Relaxed structures: CuGa2 with In on 3 of 14 Ga sites

The cell and atoms relaxed within their starting symmetry. The learned potential PET-MAD chose the sites of any additives.

The crystal (Cu7Ga11In3), relaxed in r2SCAN:
21
Lattice="6.4369 -0.0072 0.0028 1.2794 7.0343 -0.054 2.5758 2.0965 7.5381" pbc="T T T"
Cu 6.312 0.027 0.005
Ga 4.427 1.752 0.406
Ga 7.035 4.743 0.772
Cu 5.184 6.37 1.085
Ga 1.922 0.854 1.341
Ga 4.576 3.883 1.769
Cu 2.608 5.632 2.214
Ga 7.11 7.376 2.491
In 1.9 3.073 2.779
Cu 6.373 4.988 3.197
Ga 4.488 6.724 3.595
Ga 5.72 2.476 3.938
Cu 3.894 4.273 4.208
Ga 8.325 5.933 4.616
Ga 3.238 1.827 5.043
Cu 7.685 3.421 5.423
Ga 5.855 5.12 5.624
Ga 8.428 8.047 6.01
Cu 5.261 2.768 6.409
In 3.24 4.631 6.849
In 5.775 7.309 7.098
